Relaxed structures: Ge/Si on Si0.625Ge0.375(001)

Each layer is strained to the substrate's lattice, and an alloy is one quasirandom cell.

A superlattice of the two layers (Ge12Si12), relaxed in r2SCAN:
24
Lattice="3.899 0 0 0 3.899 0 0 0 33.3609" pbc="T T T"
Ge 0 0 0.701
Ge 1.949 0 2.147
Ge 1.949 1.95 3.586
Ge 0 1.949 5.026
Ge 0 0 6.467
Ge 1.949 0 7.907
Ge 1.949 1.949 9.347
Ge 0 1.949 10.788
Ge 0 0 12.228
Ge 1.949 0 13.668
Ge 1.949 1.949 15.107
Ge 0 1.949 16.553
Si 0 0 17.938
Si 1.949 0 19.272
Si 1.949 1.949 20.614
Si 0 1.949 21.955
Si 0 0 23.296
Si 1.949 0 24.637
Si 1.95 1.949 25.978
Si 0 1.95 27.319
Si 0 0 28.66
Si 1.95 0 30.002
Si 1.95 1.95 31.343
Si 0 1.95 32.677
